Relaxed structures: amorphous Al50Si34B16 oxide

A learned potential made each cell by melting and quenching, and DFT then relaxed it at 0 K.

A cell of the glass, with its volume free (Al20B6O65Si13), relaxed in r2SCAN+rVV10:
104
Lattice="11.0719 0 0 0 11.0719 0 0 0 11.0719" pbc="T T T"
O 4.838 3.78 0.168
Al 10.692 8.413 0.578
Al 2.591 0.869 0.845
B 4.856 2.632 0.905
Al 3.944 5.022 0.879
O 0.767 0.633 1.04
O 2.088 5.003 1.032
O 3.458 10.467 0.981
O 1.1 7.47 1.124
Al 7.146 0.845 1.222
O 3.606 2.143 1.278
O 6.033 2.104 1.287
O 10.541 4.753 1.363
O 6.217 10.468 1.38
Al 9.075 5.684 1.465
O 8.765 1.072 1.71
O 9.652 7.336 1.717
O 4.782 8.321 1.678
O 10.06 9.737 1.733
Si 4.753 9.936 1.788
Al 10.301 0.405 2.012
Si 0.875 4.509 2.032
O 4.474 5.767 2.31
O 1.07 3.012 2.523
O 8.137 5.424 2.917
Al 1.339 7.345 2.889
Si 4.424 7.265 2.879
Al 9.53 8.514 2.952
O 1.012 5.589 3.397
O 2.926 7.631 3.39
O 4.414 10.322 3.39
O 0.048 0.528 3.646
O 0.156 8.468 3.678
Al 1.127 2.01 3.903
O 5.496 7.496 4.05
O 2.617 1.159 4.071
B 8.543 5.454 4.177
O 8.369 8.516 4.189
Si 3.355 10.871 4.427
Al 0.404 10.05 4.481
O 9.742 5.196 4.691
Al 7.002 7.679 4.768
Al 0.312 4.993 4.962
O 2.081 9.867 4.962
O 0.751 3.271 5.144
O 7.584 5.989 5.171
O 7.558 0.62 5.446
O 6.856 3.55 5.351
O 4.821 1.872 5.641
Al 6.523 1.941 5.843
O 10.448 9.977 5.867
O 3.938 10.815 6.002
Si 6.751 4.903 6.153
O 3.709 7.945 6.238
B 9.713 8.963 6.349
B 4.04 1.157 6.434
O 5.326 5.659 6.406
O 10.146 7.64 6.427
O 6.392 8.012 6.481
O 0.783 5.966 6.616
Al 2.77 9.334 6.589
Al 0.318 2.854 6.814
Si 4.968 7.188 6.805
B 0.34 7.324 6.79
O 0.338 1.142 6.929
O 9.834 3.55 7.03
O 8.559 9.337 6.989
Al 7.924 11.069 6.972
O 1.18 8.278 7.311
O 3.362 1.532 7.512
O 7.444 4.68 7.594
O 6.739 1.519 7.71
B 10.712 0.385 7.753
O 1.464 3.688 7.772
Al 7.23 8.574 7.948
O 9.279 0.705 8.025
O 3.074 5.853 8.038
Si 8.909 4.237 8.14
Si 1.576 5.215 8.116
O 2.715 10.002 8.238
O 6.747 10.244 8.269
O 4.944 7.464 8.471
O 9.564 5.596 8.682
O 0.177 10.59 8.655
Al 3.253 0.492 8.872
Si 6.294 0.597 8.984
Al 1.305 9.107 8.981
O 7.771 7.509 9.091
Si 3.612 6.888 9.195
O 8.752 3.087 9.317
Si 8.927 1.524 9.501
O 1.017 5.622 9.547
O 4.846 0.565 9.594
O 2.355 7.843 9.676
Si 8.951 6.661 9.778
O 2.022 0.843 10.105
O 7.521 0.877 10.126
O 10.166 7.703 10.131
O 10.228 1.102 10.335
Si 0.512 0.185 10.461
O 3.671 6.183 10.642
O 0.677 9.625 10.664
Al 1.775 6.427 10.919
O 8.353 5.807 10.99

A cell of the glass, with its volume free (Al18B6O60Si12), relaxed in r2SCAN+rVV10:
96
Lattice="10.5383 0 0 0 10.5383 0 0 0 10.5383" pbc="T T T"
O 6.901 5.65 0.086
O 0.92 1.579 0.317
O 1.873 6.433 0.407
O 10.025 4.946 0.519
Al 7.987 0.302 0.618
Al 0.106 0.123 0.834
O 0.926 9.07 0.833
Al 5.35 5.797 0.914
O 7.149 9.251 0.949
O 3.422 8.942 1.209
Al 5.326 8.962 1.329
O 8.722 6.969 1.436
O 5.356 4.02 1.579
B 2.476 6.392 1.575
Al 6.999 3.306 1.774
O 5.977 7.305 1.755
O 7.567 1.646 1.851
Si 9.34 5.523 1.865
O 3.565 5.624 1.896
Si 7.554 7.96 1.93
O 9.286 10.42 1.879
O 2.397 2.893 2.221
Al 3.758 3.931 2.366
Al 2.086 9.144 2.411
O 8.255 4.444 2.511
O 1.504 0.295 2.562
O 1.953 7.212 2.627
O 10.283 2.23 2.832
Si 1.318 1.9 2.944
O 5.182 9.771 2.853
Al 8.884 1.166 3.013
O 10.379 5.754 3.065
O 7.824 8.412 3.411
O 6.542 3.31 3.85
Si 0.995 6.542 3.869
O 2.995 9.075 4.088
O 3.946 3.831 4.165
Si 4.707 9.078 4.227
Al 7.902 4.379 4.439
O 8.471 0.643 4.569
O 1.658 2.234 4.562
O 5.412 7.682 4.581
O 0.61 7.903 4.603
O 1.772 5.4 4.672
O 7.775 5.999 4.793
Al 7.162 7.571 4.795
Si 5.325 3.304 4.922
Al 2.325 3.822 5.039
Al 1.71 9.09 5.386
O 5.059 9.97 5.512
Al 9.306 10.037 5.482
O 0.513 10.36 5.474
O 4.896 1.963 5.629
O 8.495 3.495 5.815
O 5.674 4.421 6.012
O 8.12 8.623 5.958
Al 1.277 1.373 6.209
O 2.809 0.465 6.307
Si 4.411 0.612 6.371
O 10.172 1.95 6.58
B 9.01 2.641 6.682
O 2.1 3.345 6.725
O 1.97 8.359 6.916
B 8.028 9.162 7.24
O 9.074 10.107 7.316
B 5.828 4.433 7.376
O 5.01 0.507 7.845
O 4.081 7.694 7.815
O 5.745 5.68 7.94
B 2.825 8.185 7.869
O 8.462 2.202 7.968
O 5.954 3.326 8.118
O 3.112 5.32 8.138
O 7.082 8.981 8.142
Si 2.088 4.083 8.194
Al 9.741 0.891 8.317
O 1.017 1.014 8.299
O 0.58 4.527 8.605
Si 4.389 6.263 8.56
Al 6.021 10.121 8.864
Al 7.058 2.406 9.032
O 8.533 4.991 8.988
O 2.392 8.551 9.242
O 2.59 2.96 9.256
O 10.342 6.975 9.293
Si 10.038 5.397 9.461
Si 1.879 1.548 9.596
O 6.825 0.842 9.815
O 9.403 0.286 9.974
O 3.059 0.479 9.956
B 7.608 4.747 9.992
O 4.448 6.457 10.127
O 4.988 9.309 10.056
Al 1.008 7.745 10.223
Si 3.373 9.492 10.207
O 7.476 3.406 10.454

A cell of the glass, with its volume free (Al18B6O62Si13), relaxed in r2SCAN+rVV10:
99
Lattice="10.7502 0 0 0 10.7502 0 0 0 10.7502" pbc="T T T"
Al 8.259 0.159 0.237
O 6.354 10.714 0.272
O 1.688 9.892 0.379
Si 3.285 9.741 0.476
O 6.564 3.051 0.807
Si 0.6 0.141 1.05
O 1.009 1.744 1.007
O 3.84 0.268 1.229
Si 1.708 5.218 1.191
O 3.656 8.387 1.256
O 1.198 6.713 1.49
Al 5.45 0.429 1.764
O 0.876 4.011 1.822
O 8.209 8.338 1.923
O 8.33 0.286 1.983
B 0.648 2.667 1.956
O 3.261 5.549 2.022
Al 2.659 7.355 2.18
Si 6.375 3.129 2.452
B 4.035 4.496 2.642
O 5.396 4.468 2.61
O 0.345 10.428 2.552
Si 7.765 9.701 2.654
O 5.546 1.808 2.768
O 6.128 9.941 2.896
O 0.007 2.246 3.095
O 7.818 3.097 3.134
O 3.253 3.558 3.183
Al 8.806 7.633 3.483
O 10.493 7.677 3.724
O 2.454 7.962 3.829
Al 9.281 2.7 3.976
O 8.126 6.176 4.011
Al 0.484 0.4 4.138
O 8.038 9.221 4.211
O 2.1 1.182 4.593
Al 3.044 2.779 4.658
Si 0.922 8.112 4.671
Al 6.211 9.63 4.682
O 4.103 9.965 4.717
O 9.555 4.081 4.944
O 9.717 1.123 4.987
Al 3.775 8.196 5.089
O 0.852 9.662 5.125
O 5.639 8.106 5.241
Si 8.496 5.253 5.273
Si 3.418 0.477 5.442
O 4.266 1.839 5.469
O 3.986 6.45 5.609
O 1.255 7.023 5.836
O 2.618 3.983 5.9
O 7.151 4.787 6.019
O 6.543 10.685 6.019
Al 2.463 5.826 6.12
O 9.352 6.21 6.352
Si 9.702 1.441 6.623
Al 5.194 7.527 6.849
O 8.443 2.408 6.878
O 2.949 0.131 6.973
O 0.446 1.881 6.954
O 3.587 8.397 6.99
B 6.315 10.303 7.258
Si 3.315 3.792 7.467
O 4.877 3.906 7.486
Al 6.473 4.547 7.554
B 9.524 6.001 7.65
Al 1.781 1.236 7.811
O 2.697 5.317 7.833
O 5.949 9.068 7.79
O 9.261 0.368 7.856
O 5.904 6.369 8.014
Al 2.686 9.374 8.178
Al 7.747 1.642 8.273
O 2.704 2.596 8.303
O 10.711 6.236 8.337
O 6.411 0.452 8.35
O 8.45 5.498 8.403
O 10.262 8.527 8.353
B 0.387 7.545 8.481
O 1.268 10.51 8.637
O 1.745 7.753 8.84
O 7.015 3.316 8.851
Al 10.278 10.133 8.971
Al 2.566 6.214 9.325
Al 5.804 9.852 9.533
Si 5.662 6.663 9.631
O 3.92 9.682 9.634
O 4.128 6.701 9.893
O 8.235 9.484 9.861
Si 8.257 5.662 10.018
O 8.277 1.692 10.052
O 6.413 8.089 10.12
B 7.863 8.242 10.215
O 6.636 5.574 10.313
Si 7.606 3.157 10.384
O 1.991 5.011 10.398
O 8.69 7.167 10.376
O 8.765 4.293 10.705
O 10.121 10.726 10.7

A cell of the glass, with its volume free (Al20B6O65Si13), relaxed in r2SCAN+rVV10:
104
Lattice="11.0008 0 0 0 11.0008 0 0 0 11.0008" pbc="T T T"
O 7.275 4.729 0.089
Si 5.638 4.852 0.139
Si 1.088 8.46 0.054
O 8.226 7.697 0.172
O 7.693 1.854 0.271
O 9.696 5.098 0.319
Si 4.196 1.992 0.524
O 3.033 10.325 0.534
O 4.958 3.477 0.557
Al 8.632 3.506 0.579
O 5.362 0.893 0.826
Si 6.935 0.518 0.908
O 5.556 6.096 1.19
O 3.233 6.248 1.189
O 1.279 4.969 1.346
O 1.308 8.692 1.619
O 3.093 2.06 1.677
B 4.438 6.48 1.828
B 2.238 5.665 1.922
Al 2.246 10.09 2.101
O 9.307 3.272 2.181
O 7.488 0.117 2.312
O 1.339 0.4 3.027
O 4.448 6.926 3.106
Al 2.319 1.962 3.213
O 3.532 9.783 3.191
O 0.86 3.084 3.342
Si 10.297 3.62 3.369
O 2.375 5.765 3.361
O 10.744 5.177 3.747
Al 8.169 10.914 3.884
O 9.906 10.908 3.943
B 3.458 6.561 3.962
O 5.949 2.966 4.118
O 3.68 0.969 4.196
B 3.838 10.523 4.248
O 8.813 7.51 4.255
Si 0.394 0.09 4.413
O 3.048 3.342 4.38
Al 1.581 4.45 4.418
O 7.677 1.364 4.747
Al 10.089 6.495 4.746
O 7.386 9.665 4.734
Al 4.464 2.431 4.802
B 6.982 2.442 4.788
O 9.727 3.144 4.823
Si 7.665 8.18 5.232
O 1.152 9.913 5.21
O 3.476 6.707 5.273
O 6.284 7.328 5.307
O 0.655 6.991 5.403
O 4.244 10.041 5.439
O 0.698 1.317 5.487
O 7.255 3.243 6.129
Al 8.88 3.985 6.068
O 1.141 4.234 6.143
O 9.21 5.676 6.145
Al 4.945 6.921 6.233
O 5.186 1.764 6.478
Al 0.265 2.641 6.506
Al 4.544 0.065 6.764
O 8.2 8.151 6.777
Si 1.006 7.316 6.914
Al 1.515 10.366 6.856
O 5.071 5.394 7.045
O 1.957 8.639 7.345
Si 6.528 2.351 7.357
O 9.836 3.352 7.381
O 2.937 0.424 7.499
Al 9.076 6.907 7.514
O 5.736 10.324 7.723
O 2.115 6.274 7.781
O 10.722 7.317 7.826
O 4.546 7.913 7.843
O 0.121 10.565 7.833
Al 1.701 4.432 7.895
O 1.263 2.561 7.986
O 7.519 1.415 8.147
O 3.362 3.769 8.238
Si 4.825 4.536 8.338
O 5.928 3.358 8.455
Al 2.916 7.708 8.515
Al 2.773 1.928 8.551
Si 5.492 9.066 8.634
Al 9.858 4.29 8.879
O 8.769 5.767 8.877
O 6.749 8.298 9.23
O 9.166 9.205 9.227
Si 10.401 10.284 9.229
O 0.536 4.698 9.296
Al 8.438 1.568 9.627
O 4.983 5.378 9.727
O 9.816 0.625 9.823
O 9.121 3.152 9.902
O 4.598 9.6 9.88
O 3.548 1.758 10.057
O 2.641 8.372 10.181
Si 7.906 8.939 10.205
O 0.474 9.728 10.315
Al 8.427 6.087 10.634
O 0.461 7.084 10.643
B 3.468 9.523 10.595
O 7.321 10.332 10.812
Al 0.368 5.416 10.946
